Relaxed surfaces of ZnAlCrS4 (Imma)

Miller indices refer to the conventional cell with roughly a = 7.1 Å, b = 7.1 Å, c = 10.0 Å. A slab's termination, or an adsorbate's site, needn't be the most stable one. Unless it was free, the lattice is the bulk crystal's, which may come from another functional.

A (110) slab with H2O added as an adsorbate (Al8Cr8H2OS32Zn8), relaxed in r2SCAN with the first 29 atoms held:
59
Lattice="10.0033 0 0 0 10.0113 0 0 0 24.2832" pbc="T T F"
S 2.481 0.147 6.869
Zn 6.018 1.012 6.898
S 0.104 2.323 6.918
S 7.331 5.102 6.907
S 5.155 7.477 6.886
S 4.778 2.721 7.104
S 7.725 9.776 7.091
S 2.655 4.901 7.207
S 9.913 7.651 7.212
Al 0.251 0.009 7.314
Cr 2.408 2.515 7.267
Al 5.016 5.243 7.312
Cr 7.523 7.404 7.263
Zn 8.766 3.766 8.221
Zn 3.727 8.736 8.248
S 2.614 2.601 9.549
S 4.927 4.912 9.546
S 7.615 7.607 9.549
S 9.929 9.917 9.546
Al 7.524 0 9.641
Cr 5.023 2.503 9.641
Al 2.522 5.006 9.641
Cr 0.021 7.508 9.641
S 5.118 0.094 9.737
S 7.432 2.404 9.733
S 0.117 5.1 9.737
S 2.43 7.41 9.733
Zn 1.274 1.241 10.892
Zn 6.275 6.246 10.892
S 5.127 2.416 12.043
S 7.483 0.063 12.08
S 7.621 4.882 12.105
Al 9.99 4.955 12.096
S 0.139 7.376 12.098
Cr 2.562 7.533 12.112
S 2.674 9.913 12.082
Cr 7.538 2.476 12.171
S 9.948 2.578 12.233
S 2.45 5.087 12.174
S 4.95 7.63 12.162
Al 5.111 0.038 12.252
Zn 3.877 3.682 13.585
Zn 8.812 8.729 13.562
Al 2.518 0.183 14.346
Al 7.339 5.027 14.374
Zn 1.624 5.936 14.455
Cr 5.141 7.512 14.455
Cr 0.004 2.425 14.605
S 7.611 2.658 14.554
S 9.814 4.801 14.632
S 4.893 9.908 14.582
S 2.787 7.73 14.654
S 0.238 0.048 14.823
S 7.443 7.321 14.823
S 2.43 2.409 14.876
S 5.11 5.157 14.877
O 9.94 2.435 16.73
H 9.662 1.536 16.957
H 0.871 2.486 16.985

A (110) slab with H2O added as an adsorbate (Al8Cr8H2OS32Zn8), relaxed in r2SCAN with the first 29 atoms held:
59
Lattice="10.0033 0 0 0 10.0113 0 0 0 24.2832" pbc="T T F"
S 2.481 0.147 6.869
Zn 6.018 1.012 6.898
S 0.104 2.323 6.918
S 7.331 5.102 6.907
S 5.155 7.477 6.886
S 4.778 2.721 7.104
S 7.725 9.776 7.091
S 2.655 4.901 7.207
S 9.913 7.651 7.212
Al 0.251 0.009 7.314
Cr 2.408 2.515 7.267
Al 5.016 5.243 7.312
Cr 7.523 7.404 7.263
Zn 8.766 3.766 8.221
Zn 3.727 8.736 8.248
S 2.614 2.601 9.549
S 4.927 4.912 9.546
S 7.615 7.607 9.549
S 9.929 9.917 9.546
Al 7.524 0 9.641
Cr 5.023 2.503 9.641
Al 2.522 5.006 9.641
Cr 0.021 7.508 9.641
S 5.118 0.094 9.737
S 7.432 2.404 9.733
S 0.117 5.1 9.737
S 2.43 7.41 9.733
Zn 1.274 1.241 10.892
Zn 6.275 6.246 10.892
S 5.121 2.413 12.043
S 7.47 0.069 12.089
S 7.646 4.894 12.111
Al 0.051 5.03 12.114
S 2.451 5.088 12.087
S 0.123 7.411 12.09
Cr 2.529 7.499 12.118
S 2.653 9.902 12.101
Al 5.09 0.029 12.249
Cr 7.529 2.486 12.161
S 9.931 2.61 12.183
S 4.932 7.621 12.172
Zn 3.82 3.724 13.489
Zn 8.804 8.745 13.586
Al 2.497 0.138 14.369
Al 7.386 5.026 14.375
Cr 0.016 2.429 14.475
Cr 5.101 7.513 14.465
S 7.646 2.664 14.563
S 9.87 4.827 14.599
S 2.705 7.669 14.599
S 4.863 9.894 14.594
S 0.212 0.113 14.85
S 2.405 2.411 14.822
S 5.119 5.133 14.84
S 7.417 7.321 14.833
Zn 1.656 5.877 15.297
H 2.519 3.92 16.504
H 3.606 5.005 16.508
O 2.654 4.871 16.719
